Relaxed structures: P63/mmc InSe(0001) on P-3m1 SrZn2P2(0001)

1 cell of InSe(0001) on 1 of SrZn2P2(0001), with [1-210] along [11-20]; the film is strained by +1.1% and +1.1% in the plane and −0.6% along its normal. The learned potential PET-MAD placed the film on the substrate, for up to three pairs of terminations. DFT then relaxed up to 6 Å on each side of the interface, with the rest of the substrate held and the rest of the film rigid, and the same atoms of each slab alone.

The strained slab of P63/mmc InSe(0001) alone (6 In and 6 Se atoms), relaxed in r2SCAN+rVV10:
12
Lattice="4.0681 0 0 -2.034 3.523 0 0 0 35.84" pbc="T T F"
Se -0.02 2.353 6.866
In 4.048 0.004 8.113
In 4.037 0.01 10.91
Se -0.031 2.358 12.152
Se 4.035 0.01 15.277
In -0.033 2.359 16.522
In -0.033 2.359 19.316
Se 4.035 0.01 20.561
Se -0.032 2.357 23.683
In 4.036 0.008 24.928
In 4.032 0.017 27.728
Se -0.034 2.365 28.974
